Relaxed surfaces of Y3C4 (P4/mnc)

Miller indices refer to the conventional cell with roughly a = 8.1 Å, c = 16.0 Å. A slab's termination, or an adsorbate's site, needn't be the most stable one. Unless it was free, the lattice is the bulk crystal's, which may come from another functional.

A (103) slab (200 C and 150 Y atoms), relaxed in r2SCAN:
350
Lattice="8.118 0 0 0 29.1406 0 0 0 38.2788" pbc="T T F"
Y 7.916 22.019 8.078
C 6.377 27.965 8.219
C 5.758 13.408 8.254
Y 8.072 12.749 8.511
Y 4.073 27.272 8.497
C 6.859 6.844 8.735
Y 4.782 11.109 8.721
C 5.748 21.522 8.669
Y 7.393 25.687 8.682
C 6.958 29.015 8.748
C 2.34 12.05 8.828
C 5.195 14.474 8.771
Y 3.361 20.904 8.914
C 1.695 26.619 8.871
Y 0.897 6.192 8.95
Y 4.988 1.471 9.214
Y 7.171 16.086 9.231
C 0.829 20.394 9.402
C 4.036 18.668 9.481
C 7.282 0.868 9.58
C 0.351 3.896 9.565
C 3.186 5.687 9.63
C 7.298 10.791 9.65
C 4.875 15.471 9.599
Y 5.578 5.183 9.744
Y 1.789 9.798 9.683
C 4.88 25.374 9.671
Y 2.302 24.346 9.754
Y 6.52 19.664 9.924
C 8.091 23.761 9.857
C 4.037 9.393 10.041
C 2.837 12.35 10.021
Y 2.502 14.877 10.042
Y 1.537 0.273 10.055
C 1.187 26.899 10.063
Y 6.46 8.42 10.213
C 0.065 14.21 10.3
Y 5.7 23.018 10.314
C 3.962 28.762 10.278
C 7.962 4.502 10.558
C 4.079 19.138 10.673
Y 2.534 3.75 10.779
Y 1.581 18.378 10.751
C 6.846 11.076 10.882
C 3.285 22.324 10.869
C 5.335 25.641 10.906
C 4.903 3.005 10.981
C 0.809 7.807 10.994
Y 5.784 13.578 11.032
C 7.326 17.622 11.013
Y 6.381 28.11 11.021
Y 3.29 7.213 11.21
C 3.309 12.84 11.181
Y 0.803 21.715 11.249
C 0.721 27.408 11.218
Y 7.313 2.274 11.585
Y 4.84 16.881 11.604
Y 0.847 12.309 11.842
Y 3.195 26.837 11.837
C 1.14 8.768 11.866
C 2.448 16.343 11.938
C 2.949 23.195 11.861
C 1.6 1.725 11.976
C 5.674 6.615 12.043
C 6.559 11.43 12.131
C 6.508 21.149 12.06
Y 4.1 10.572 12.218
Y 8.096 25.144 12.227
C 5.606 25.973 12.164
C 2.457 24.375 12.365
Y 4.009 0.952 12.458
C 1.558 9.889 12.49
Y 0.052 15.56 12.463
Y 8.099 6.026 12.642
Y 4.038 20.612 12.669
C 5.309 7.621 12.849
C 2.457 5.229 12.947
C 1.583 19.789 12.897
C 6.857 22.168 12.855
C 6.5 0.31 12.973
C 5.657 14.917 12.979
Y 4.871 4.209 13.101
Y 7.311 18.787 13.17
Y 3.302 14.174 13.426
Y 0.746 28.724 13.419
Y 7.307 9.467 13.642
C 4.876 8.574 13.687
C 7.291 23.136 13.675
Y 4.849 24.023 13.67
C 0.884 13.532 13.841
C 3.167 28.079 13.845
C 7.304 3.862 13.857
C 4.849 18.443 13.904
Y 1.708 2.939 13.982
Y 2.347 17.523 13.984
C 1.234 20.145 14.144
C 2.83 5.57 14.189
C 4.04 11.811 14.181
C 0.01 26.353 14.176
Y 6.468 12.82 14.314
Y 5.706 27.371 14.314
C 4.051 2.395 14.522
Y 2.349 8.186 14.46
C 0.007 16.967 14.549
Y 1.725 22.767 14.462
C 0.008 7.372 14.706
C 4.051 21.957 14.788
Y 6.374 1.611 14.895
Y 5.791 16.192 14.912
C 6.903 4.217 15.086
C 5.268 18.796 15.127
Y 1.659 11.576 15.203
Y 2.394 26.152 15.235
C 4.069 12.54 15.267
C 8.103 27.089 15.263
C 3.268 5.958 15.392
Y 5.777 6.822 15.361
C 0.786 20.502 15.35
Y 6.391 21.393 15.387
C 7.28 10.839 15.555
C 3.261 15.791 15.65
C 4.888 25.402 15.573
Y 3.234 0.334 15.719
C 0.788 1.218 15.652
Y 0.821 14.912 15.733
Y 4.833 10.161 16.004
Y 7.343 24.723 16.015
Y 0.817 5.536 16.204
Y 3.242 20.112 16.235
C 6.549 4.515 16.338
C 2.464 9.499 16.403
C 5.623 19.102 16.378
C 1.59 24.067 16.423
C 1.207 2.192 16.472
C 2.85 16.76 16.481
Y 4.05 3.767 16.639
C 6.565 14.382 16.604
C 5.605 28.951 16.601
Y 0.008 18.332 16.663
Y 0.009 8.776 16.884
Y 4.043 23.344 16.908
Y 4.067 13.826 17.198
Y 8.1 28.388 17.188
C 1.564 3.218 17.257
C 5.657 8.055 17.344
C 2.494 17.782 17.273
C 5.252 0.846 17.376
C 1.574 13.005 17.435
C 6.916 15.412 17.386
C 6.525 22.629 17.37
C 2.479 27.575 17.434
Y 7.308 12.016 17.604
Y 4.866 26.583 17.614
Y 3.293 7.383 17.803
Y 0.765 21.964 17.832
Y 7.304 2.683 18.126
C 4.851 1.823 18.2
C 0.865 6.714 18.226
C 7.321 16.388 18.21
Y 4.87 17.259 18.152
C 3.189 21.286 18.261
Y 2.348 10.729 18.424
C 4.86 11.607 18.388
Y 1.706 25.297 18.441
C 7.314 26.177 18.392
C 4.061 5.035 18.579
C 0.001 19.609 18.598
Y 6.456 6.033 18.703
C 1.222 13.364 18.679
Y 5.719 20.605 18.727
C 2.833 27.935 18.676
Y 2.334 1.416 18.97
C 0.004 10.148 18.992
Y 1.722 15.988 18.988
C 4.051 24.725 19.014
C 8.11 0.635 19.264
Y 5.781 9.372 19.29
C 4.063 15.212 19.287
Y 6.393 23.944 19.309
Y 1.66 4.755 19.551
C 5.281 11.996 19.6
Y 2.397 19.327 19.576
C 6.892 26.565 19.603
C 4.06 5.751 19.681
C 0.002 20.325 19.7
Y 5.765 0.063 19.838
C 0.801 13.753 19.891
Y 6.407 14.631 19.855
C 3.255 28.324 19.886
C 7.248 4.074 20.018
Y 0.811 8.101 20.127
C 3.262 8.972 20.068
C 4.924 18.646 20.053
C 0.792 23.537 20.079
Y 3.245 22.677 20.153
Y 4.824 3.396 20.446
Y 7.352 17.977 20.475
Y 3.249 13.344 20.675
Y 0.807 27.918 20.664
C 5.633 12.355 20.844
C 6.538 26.925 20.845
C 2.466 2.731 20.909
C 2.857 9.948 20.893
C 1.598 17.305 20.934
C 1.193 24.514 20.903
C 6.553 7.578 21.006
C 5.623 22.142 21.022
Y 0.008 11.534 21.08
Y 4.042 26.113 21.091
Y 8.102 2.016 21.371
Y 4.068 16.584 21.395
Y 4.067 7.028 21.616
Y 8.109 21.593 21.64
C 2.506 10.978 21.675
C 1.546 25.55 21.678
C 6.909 8.6 21.798
C 5.266 23.168 21.806
C 5.649 1.293 21.856
C 1.564 6.258 21.901
C 6.523 15.861 21.876
C 2.49 20.845 21.941
Y 7.301 5.248 22.044
Y 4.876 19.824 22.074
Y 3.284 0.637 22.263
Y 0.774 15.199 22.275
Y 4.88 10.448 22.546
C 7.32 9.569 22.629
C 4.847 24.142 22.627
Y 7.293 25.026 22.559
C 3.221 14.521 22.723
C 0.829 29.098 22.706
Y 2.332 3.967 22.892
C 4.845 4.858 22.928
Y 1.718 18.538 22.918
C 7.327 19.402 22.887
C 0.01 12.82 23.011
C 4.044 27.411 23.015
Y 6.453 28.348 23.043
Y 5.718 13.784 23.075
C 1.209 6.564 23.152
C 2.844 21.143 23.193
Y 1.732 9.168 23.366
Y 2.315 23.749 23.384
C 8.11 3.403 23.491
C 4.067 17.988 23.573
C 4.066 8.393 23.73
Y 5.784 2.593 23.817
Y 6.408 17.174 23.818
C 8.109 22.965 23.757
Y 2.409 12.54 23.965
Y 1.647 27.13 23.965
C 5.293 5.215 24.135
C 8.099 13.549 24.098
C 6.889 19.79 24.09
C 4.069 28.147 24.102
Y 6.406 7.837 24.295
Y 5.767 22.421 24.297
C 0.79 6.917 24.375
C 4.943 11.828 24.438
C 3.245 21.498 24.421
C 7.226 26.421 24.434
Y 0.79 1.337 24.608
C 3.232 2.224 24.604
Y 3.248 15.893 24.637
C 0.817 16.786 24.592
Y 7.361 11.186 24.853
Y 4.805 25.777 24.859
Y 3.252 6.573 25.109
Y 0.812 21.151 25.178
C 1.598 10.443 25.3
C 6.516 20.131 25.331
C 2.441 25.05 25.305
C 2.798 3.192 25.424
C 5.642 5.571 25.382
C 1.25 17.739 25.43
Y 8.097 4.748 25.61
Y 4.04 19.334 25.637
Y 4.111 9.8 25.816
C 5.617 15.471 25.789
Y 8.068 24.408 25.82
C 6.516 0.985 25.914
Y 4.037 0.216 26.052
C 2.5 13.93 26.148
Y 0.041 14.788 26.061
C 1.547 28.528 26.115
C 2.449 4.211 26.219
C 1.615 18.745 26.236
C 6.507 9.017 26.341
C 5.659 23.635 26.302
C 7.008 2.165 26.418
Y 4.906 13.051 26.437
C 5.199 16.592 26.413
Y 7.254 27.664 26.442
Y 0.781 8.479 26.675
Y 3.254 23.086 26.694
Y 4.862 3.645 27.03
C 7.368 12.52 27.098
Y 7.349 18.147 27.068
C 4.78 27.092 27.06
Y 1.725 11.782 27.247
C 3.267 7.738 27.266
C 4.868 17.553 27.284
C 0.844 22.355 27.297
Y 2.322 26.39 27.258
C 7.344 3.036 27.41
C 2.787 14.284 27.396
C 1.276 28.86 27.373
Y 5.64 6.982 27.528
Y 6.593 21.61 27.5
C 0.02 6.222 27.606
C 3.903 20.858 27.721
Y 1.641 2.342 27.965
C 4.124 11.15 27.979
C 8.021 25.739 28
Y 2.401 16.94 28.066
Y 6.561 10.483 28.237
C 8.096 15.967 28.237
Y 5.596 25.087 28.224
C 5.246 27.601 28.216
C 6.896 13.01 28.258
C 4.032 1.599 28.422
Y 2.461 5.696 28.355
Y 6.361 1.014 28.525
Y 1.519 20.177 28.535
C 3.239 14.569 28.629
Y 5.848 15.562 28.596
C 7.245 19.673 28.648
C 0.821 29.127 28.608
C 0.816 9.889 28.68
C 4.41 21.464 28.714
C 3.223 24.492 28.699
C 8.095 6.692 28.798
C 4.888 4.966 28.877
Y 3.112 9.274 29.048
Y 0.929 23.889 29.064
Y 4.956 19.168 29.329
Y 7.42 4.456 29.365
C 5.754 27.882 29.408
C 1.136 10.886 29.508
C 6.399 13.31 29.451
C 2.8 18.516 29.544
C 2.899 25.486 29.531
C 1.689 3.838 29.61
Y 0.723 14.251 29.557
Y 3.334 28.813 29.596
Y 4.013 12.611 29.768
Y 0.014 27.228 29.782
C 1.699 11.952 30.025
C 2.318 26.535 30.059
Y 3.857 3.341 30.2

A (111) slab (80 C and 60 Y atoms), relaxed in r2SCAN with the first 58 atoms held:
140
Lattice="11.4805 0 0 5.7403 17.0003 0 0 0 27.3873" pbc="T T F"
C 3.418 2.574 11.632
Y 10.399 16.518 11.633
Y 9.253 3.019 11.672
C 5.74 6.203 11.664
C 8.61 9.747 11.712
C 6.881 13.919 11.929
C 16.026 16.893 11.868
Y 12.643 13.887 12.02
C 9.158 10.912 12.084
C 11.481 7.962 12.295
Y 14.993 11.281 12.336
Y 3.481 5.2 12.539
C 9.125 5.207 12.52
Y 5.74 8.414 12.457
C 6.935 2.194 12.693
Y 1.082 2.632 12.75
C 6.892 0.858 12.796
C 10.329 0.858 12.796
Y 6.822 16.084 12.843
C 12.676 16.523 12.899
Y 11.481 10.303 13.135
Y 9.221 13.516 13.053
C 14.865 13.509 13.073
Y 9.253 7.436 13.256
C 5.74 10.754 13.297
C 3.418 7.804 13.508
Y 6.902 4.83 13.572
C 10.286 1.824 13.725
C 12.622 4.797 13.663
C 14.351 8.97 13.88
C 11.481 12.513 13.928
Y 14.993 15.698 13.921
Y 4.658 2.198 13.96
C 9.158 16.142 13.96
Y 5.74 13.124 14.147
Y 12.562 7.049 14.334
C 13.803 10.105 14.334
C 2.87 0.278 14.414
Y 7.968 10.55 14.373
C 11.481 13.734 14.366
C 4.599 4.45 14.631
C 6.935 7.424 14.569
Y 10.318 4.418 14.722
C 2.322 1.443 14.786
Y 7.968 1.812 15.038
C 5.74 15.493 14.997
C 8.096 12.739 15.221
Y 13.74 12.732 15.241
Y 11.481 15.945 15.159
C 10.286 9.725 15.395
Y 4.658 6.615 15.544
C 6.892 8.389 15.498
C 10.329 8.389 15.498
Y 4.658 10.163 15.451
C 10.286 7.054 15.601
Y 11.481 0.833 15.836
Y 2.26 4.047 15.755
C 8.096 4.04 15.774
Y 15.052 15.881 7.853
C 6.08 16.032 8.021
Y 10.273 4.142 8.586
C 9.277 1.102 8.727
Y 11.558 15.164 8.858
C 5.737 15.261 8.962
C 8.632 2.203 9.11
Y 13.871 12.319 9.079
C 12.127 9.771 9.351
C 8.13 3.377 9.507
C 10.096 6.163 9.497
C 13.915 14.714 9.514
Y 4.509 6.656 9.638
Y 2.305 3.793 9.716
C 5.832 0.21 9.792
Y 11.474 0.865 9.853
Y 10.268 8.367 10.023
Y 7.99 14.78 10.027
C 4.454 10.491 10.096
C 4.507 11.842 10.081
Y 10.396 12.028 10.135
C 12.451 10.593 10.302
Y 5.846 2.708 10.422
C 11.602 3.208 10.422
C 2.529 5.993 10.429
C 4.356 9.204 10.356
Y 7.997 5.848 10.49
Y 13.692 16.974 10.592
C 10.27 14.257 10.778
C 2.217 0.295 10.921
Y 16.054 14.211 10.934
C 5.708 4.962 11.148
Y 13.565 8.236 11.119
C 12.698 11.639 11.126
C 2.825 1.434 11.222
C 8.082 8.6 11.3
Y 6.739 11.502 11.251
Y 11.461 5.599 11.429
Y 7.992 15.003 15.921
C 5.752 1.278 16.058
C 4.72 12.4 16.24
Y 10.301 12.328 16.311
C 6.892 9.354 16.432
C 13.801 15.246 16.365
Y 8.021 6.333 16.63
C 14.322 16.465 16.637
C 11.502 2.994 16.699
C 2.296 6.359 16.658
Y 5.776 3.641 16.882
C 9.121 0.634 16.95
C 2.835 7.542 16.992
Y 16.231 14.654 16.999
Y 3.628 0.938 17.079
Y 12.81 9.884 17.142
C 12.503 12.159 17.119
C 10.161 14.992 17.134
C 11.567 4.183 17.243
C 3.607 8.586 17.171
Y 6.939 12.056 17.282
Y 9.171 3.335 17.82
C 5.631 5.993 17.831
Y 11.374 6.506 17.78
C 3.218 3.177 17.892
C 1.409 0.082 17.952
Y 9.412 9.564 18.227
Y 12.65 14.007 18.205
C 6.888 14.452 18.187
C 10.738 15.614 18.189
C 6.981 15.79 18.177
Y 6.924 0.789 18.258
Y 5.777 8.298 18.378
C 11.45 8.672 18.435
C 9.022 11.939 18.352
Y 3.458 5.415 18.577
Y 1.276 2.484 18.707
C 7.119 3.005 18.815
C 9.234 5.545 18.757
C 8.771 6.762 19.048
Y 9.014 14.004 19.149
C 7.912 7.753 19.174
C 11.353 15.958 19.29
Y 7.006 5.112 19.667

A (212) slab (160 C and 120 Y atoms), relaxed in r2SCAN with the first 111 atoms held:
280
Lattice="17.9433 0 0 -3.6727 17.7769 0 0 0 28.6" pbc="T T F"
C 9.479 6.01 11.935
Y 14.171 13.963 11.948
Y 13.438 17.691 11.867
Y 14.863 10.53 11.985
C 10.878 14.151 12.008
Y 9.856 3.494 12.243
Y 5.199 13.396 12.201
C 3.871 2.653 12.264
C 3.392 6.251 12.324
C 14.715 1.375 12.382
C 2.628 9.865 12.363
C 3.907 10.264 12.382
C 5.159 10.741 12.427
C 1.907 13.315 12.381
C 1.142 16.928 12.42
Y 11.435 11.63 12.463
C 10.209 1.053 12.57
C -0.789 7.251 12.609
C 4.644 5.965 12.709
C 11.6 9.029 12.736
C 11.779 14.854 12.709
Y 11.631 6.439 12.776
C -1.658 14.499 12.824
C 1.238 0.243 12.931
C 0.507 3.872 12.888
C -0.928 10.87 12.866
Y 6.925 16.259 12.877
C 5.923 5.713 13.019
Y 5.891 8.303 12.978
C 12.879 8.776 13.045
C 2.071 17.665 13.045
C 0.368 7.49 13.145
C 7.314 13.689 13.185
Y 6.088 3.111 13.292
C 12.364 4 13.328
C 12.708 15.59 13.334
C 15.616 1.427 13.373
C 13.616 4.478 13.372
C 14.895 4.877 13.391
C 14.13 8.49 13.43
C 2.808 13.366 13.372
Y 7.667 11.248 13.511
C 13.652 12.088 13.49
Y 12.324 1.346 13.553
C 6.645 0.591 13.746
Y 3.352 0.779 13.806
Y 2.66 4.211 13.77
C 8.044 8.731 13.819
Y 1.104 11.395 13.923
Y 0.412 14.827 13.887
C 9.17 16.723 13.917
Y 2.463 7.923 14.116
Y 9.384 14.26 14.14
Y 3.774 15.937 14.143
Y 8.41 6.155 14.177
C 8.183 3.544 14.262
C 3.736 13.339 14.338
Y -0.561 5.443 14.495
Y -1.305 8.958 14.532
Y -2.047 12.552 14.53
Y -2.788 16.146 14.529
Y 0.141 1.884 14.566
C 10.114 11.765 14.722
C 9.34 3.783 14.798
Y 9.113 1.172 14.883
Y 10.076 9.167 14.917
Y 4.466 10.844 14.92
Y 11.387 17.181 14.945
C 4.68 8.381 15.143
Y 12.746 13.709 15.137
Y 13.438 10.277 15.173
C 5.806 16.373 15.241
Y 14.863 3.116 15.291
Y 14.171 6.549 15.254
C 10.878 6.737 15.314
Y 5.199 5.981 15.507
Y 6.183 13.856 15.549
C 0.198 13.016 15.57
C -0.28 16.614 15.63
C 2.628 2.45 15.669
C 3.907 2.85 15.688
C 5.159 3.327 15.733
C 1.907 5.901 15.687
C 1.142 9.514 15.726
C 11.043 11.738 15.688
Y 11.435 4.216 15.769
C 6.537 11.415 15.876
C 13.482 17.614 15.915
C 11.6 1.615 16.042
C 11.779 7.439 16.015
C 0.971 16.328 16.015
C 16.285 7.084 16.13
Y 7.959 16.802 16.082
C 17.015 3.455 16.172
Y 6.925 8.845 16.183
C 15.508 10.606 16.237
C 14.778 14.235 16.194
Y 5.891 0.888 16.284
C 2.251 16.075 16.325
C 12.879 1.362 16.351
C 2.071 10.251 16.351
C 0.368 0.076 16.451
C 7.314 6.275 16.491
C 12.708 8.176 16.64
Y 2.416 13.474 16.598
C 8.691 14.363 16.634
C 14.13 1.076 16.736
C 2.808 5.952 16.678
C 11.943 11.789 16.679
C 9.943 14.84 16.678
C 11.222 15.24 16.697
C 12.214 0.024 7.327
C 12.898 0.769 8.074
Y 3.222 2.479 8.091
Y 1.791 9.684 8.094
Y 2.564 6.08 8.187
C 14.463 8.103 8.196
Y 8.122 7.603 8.287
Y 1.108 13.332 8.255
Y 0.493 16.735 8.296
Y 13.747 5.902 8.42
Y 9.242 15.764 8.402
Y -2.711 14.228 8.495
Y -0.768 7.346 8.589
Y -1.567 10.809 8.633
Y 0.632 0.143 8.704
Y -0.158 3.609 8.652
Y 8.761 3.095 8.832
C 8.417 5.457 8.78
C 9.792 13.454 8.85
C 5.348 2.944 9.017
C 7.668 0.044 9.121
C 14.869 3.731 9.132
Y 10 11.021 9.124
C 8.928 0.469 9.217
Y 14.984 1.269 9.217
C 4.764 6.462 9.224
C 3.698 10.061 9.171
C 3.409 13.725 9.187
C -0.76 14.725 9.235
C 10.153 8.47 9.273
C 15.071 8.569 9.256
C 2.775 17.335 9.28
C 2.879 0.554 9.405
C 2.092 4.107 9.375
C 0.582 11.376 9.413
C 1.369 7.641 9.465
C 4.647 13.341 9.47
C 11.548 16.49 9.504
C 15.683 4.642 9.626
Y 5.566 15.716 9.64
Y 10.493 5.834 9.722
C 5.705 7.238 9.692
Y 11.715 13.868 9.716
C 12.825 16.223 9.685
C 5.916 13.137 9.837
C 6.307 3.03 9.902
C 0.436 14.965 9.874
C 14.102 15.868 9.95
Y 11.177 0.869 10.046
C 17.384 1.682 10.04
C 10.825 3.359 10.007
Y 12.35 8.686 9.98
Y 5.992 10.607 9.966
C 12.44 11.384 9.976
C 13.671 11.868 9.97
C 14.953 12.324 10.029
C 16.681 5.423 10.051
C 15.936 8.988 10.2
C 6.592 8.06 10.308
C 8.009 16.083 10.382
C 12.849 6.284 10.462
Y 3.51 8.248 10.545
Y 2.76 11.669 10.512
Y 4.15 4.455 10.64
Y 4.907 1.09 10.714
Y 12.946 3.788 10.829
Y 7.351 5.545 10.812
Y 8.251 13.557 10.752
C 7.185 2.945 10.934
C 8.164 10.973 10.878
Y 2.446 15.347 10.871
Y -0.542 12.944 11.199
Y -1.236 16.33 11.243
Y 1.617 2.197 11.264
Y 0.908 5.824 11.29
Y 0.18 9.312 11.334
C 13.814 1.37 11.384
Y 9.1 8.565 11.547
C 9.327 11.158 11.467
Y 8.112 0.496 11.614
Y 15.126 6.864 11.632
Y 9.982 16.55 11.612
Y 16.374 3.377 11.836
C 4.696 15.808 11.851
Y 7.692 3.82 16.831
C 13.75 4.743 16.849
Y 8.789 11.714 16.943
C 2.938 10.996 17.04
C 7.96 1.261 17.08
Y -0.336 11.159 17.073
Y -0.997 14.573 17.062
Y 1.135 3.935 17.199
Y 0.433 7.445 17.162
C 9.16 9.288 17.15
Y 2.423 0.449 17.426
Y 9.471 6.824 17.425
Y 3.816 8.546 17.444
Y 4.738 16.573 17.509
Y 15.184 8.694 17.558
C 4.489 13.956 17.595
Y 15.981 5.025 17.748
C 3.701 5.965 17.682
Y 16.634 1.52 17.782
C 9.839 4.307 17.848
Y 14.288 12.266 17.815
Y 13.732 15.745 17.858
C 5.604 14.075 18.223
Y 10.247 1.804 18.321
Y 4.506 3.513 18.284
Y 11.494 9.745 18.336
Y 5.52 11.514 18.277
C 6.863 16.874 18.623
C 4.521 1 18.705
C 10.906 4.325 18.67
Y 13.615 2.797 18.777
Y 12.797 6.305 18.794
Y 6.349 6.421 18.781
C 5.704 8.954 18.776
C -1.463 16.1 18.814
Y 1.418 16.377 18.893
Y 10.546 16.842 18.857
C 0.199 5.76 18.988
C -0.428 9.228 19.026
C 1.403 13.761 19.038
Y 7.846 14.474 19.004
C 0.911 2.001 19.105
C 6.589 3.976 19.055
C 0.206 13.202 19.109
C 7.916 17.603 19.069
C 7.624 11.922 19.236
C -0.997 12.592 19.168
C 12.746 17.408 19.19
C 0.866 8.934 19.285
C 13.924 10.136 19.278
Y 11.39 13.422 19.33
C 12.43 0.761 19.38
Y 6.937 1.467 19.376
C 15.868 3.246 19.401
Y 8.289 9.374 19.399
Y 1.957 11.261 19.365
C 13.825 13.873 19.427
C 1.823 2.877 19.517
C 10.838 7.674 19.464
C 2.145 8.667 19.486
C 10.13 11.287 19.496
C 8.916 11.801 19.506
C 11.829 4.237 19.585
C 14.153 8.9 19.732
Y 2.359 6.113 19.791
C 9.887 14.929 19.839
C 3.588 16.553 19.782
C 8.411 6.817 19.866
C 9.684 7.202 19.87
C 14.646 7.676 19.897
Y 3.751 14.11 19.955
C -1.606 16.777 19.965
C 2.681 3.722 20.067
Y 8.758 4.229 20.144
C 3.915 11.599 20.22
C 9.001 1.83 20.269
Y -1.979 10.707 20.285
Y -0.991 7.268 20.392
Y -2.257 14.418 20.414
Y -0.243 3.895 20.47
Y 3.315 1.315 20.622
Y 17.541 0.472 20.732
Y 4.404 9.458 20.655
Y 5.699 17.455 20.723
C -1.823 17.254 21.17

A (100) slab (80 C and 60 Y atoms), relaxed in r2SCAN:
140
Lattice="8.118 0 0 0 16.0019 0 0 0 34.0427" pbc="T T F"
Y 1.403 0 7.838
C 7.366 0 8.55
Y 7.214 2.364 8.724
Y 7.214 13.638 8.724
C 4.852 2.421 9.342
C 4.852 13.581 9.342
Y 4.896 0 9.436
C 5.192 3.647 9.752
C 5.192 12.355 9.752
C 2.434 0 9.899
Y 2.461 2.398 10.116
Y 2.461 13.604 10.116
C 5.772 4.614 10.408
C 5.772 11.388 10.408
C 0.126 7.377 10.7
C 0.126 8.625 10.7
C 0.101 2.529 10.874
C 0.101 13.473 10.874
Y 0.053 0 10.982
Y 8.057 4.983 11.06
Y 8.057 11.019 11.06
C 5.641 0 11.79
Y 5.774 2.369 11.802
Y 2.429 8.001 11.824
Y 5.774 13.633 11.802
C 2.374 5.181 11.871
C 2.374 10.821 11.871
C 2.803 3.976 12.223
C 2.803 12.026 12.223
C 3.265 2.737 12.493
Y 4.826 5.687 12.514
Y 4.826 10.315 12.514
C 3.265 13.265 12.493
Y 3.317 0 12.646
C 4.689 8.001 12.566
Y 0.861 2.341 13.288
Y 0.861 13.661 13.288
C 0.873 0 13.386
C 7.292 5.338 13.391
Y 7.298 8.001 13.358
C 7.292 10.664 13.391
C 6.935 4.087 13.734
C 6.935 11.915 13.734
C 1.536 8.001 14.046
C 6.59 2.882 14.197
Y 1.726 5.659 14.233
Y 1.726 10.342 14.233
C 6.59 13.12 14.197
Y 6.468 0 14.258
C 4.078 0.66 15.005
Y 4.052 2.988 14.994
C 4.052 5.485 15.013
Y 4.071 8.001 14.979
C 4.052 10.517 15.013
Y 4.052 13.014 14.994
C 4.078 15.342 15.005
Y 1.683 0 15.78
C 1.571 2.761 15.79
Y 6.379 5.637 15.782
C 6.54 8.001 15.782
Y 6.379 10.365 15.782
C 1.571 13.241 15.79
C 1.219 3.985 16.21
C 1.219 12.017 16.21
C 7.251 0 16.582
C 0.797 5.204 16.57
C 0.797 10.798 16.57
Y 7.318 2.35 16.722
Y 0.766 8.001 16.655
Y 7.318 13.652 16.722
Y 3.259 5.651 17.32
Y 3.259 10.35 17.32
Y 4.825 0 17.387
C 4.856 2.797 17.472
C 3.193 8.001 17.461
C 4.856 13.205 17.472
C 5.278 4.016 17.833
C 5.278 11.986 17.833
C 2.481 0 18.26
Y 2.32 2.364 18.261
C 5.63 5.24 18.253
Y 5.742 8.001 18.263
C 5.63 10.762 18.253
Y 2.32 13.638 18.261
C 8.111 2.516 19.029
Y 8.111 5.013 19.048
C 0.019 7.341 19.038
C 0.019 8.661 19.038
Y 8.111 10.989 19.048
C 8.111 13.486 19.029
Y 0.012 0 19.063
Y 5.785 2.341 19.809
C 2.532 5.119 19.846
Y 2.409 8.001 19.785
C 2.532 10.883 19.846
Y 5.785 13.66 19.809
C 5.595 0 19.997
C 2.876 3.914 20.309
C 2.876 12.088 20.309
Y 3.239 0 20.684
C 3.233 2.663 20.652
C 4.932 8.001 20.657
C 3.233 13.339 20.652
Y 4.92 5.66 20.755
Y 4.92 10.342 20.755
Y 7.376 8.001 21.396
C 0.63 0 21.476
Y 0.767 2.314 21.529
C 7.324 5.264 21.55
C 7.324 10.738 21.55
Y 0.767 13.688 21.529
C 6.862 4.025 21.819
C 6.862 11.977 21.819
Y 6.488 0 22.219
C 6.433 2.82 22.172
Y 1.715 5.632 22.241
Y 1.715 10.369 22.241
C 6.433 13.182 22.172
C 1.582 8.001 22.252
Y 3.998 3.018 22.983
Y 3.998 12.984 22.983
Y 4.112 8.001 23.061
C 4.16 5.472 23.169
C 4.16 10.53 23.169
C 4.185 0.624 23.342
C 4.185 15.378 23.342
C 1.713 3.387 23.634
C 1.713 12.614 23.634
Y 6.52 5.603 23.927
Y 6.52 10.399 23.927
C 6.493 8.001 24.144
C 1.133 4.354 24.29
C 1.133 11.648 24.29
Y 0.837 8.001 24.607
C 0.793 5.58 24.701
C 0.793 10.421 24.701
Y 3.155 5.637 25.319
Y 3.155 10.365 25.319
C 3.307 8.001 25.492
Y 5.462 8.001 26.205
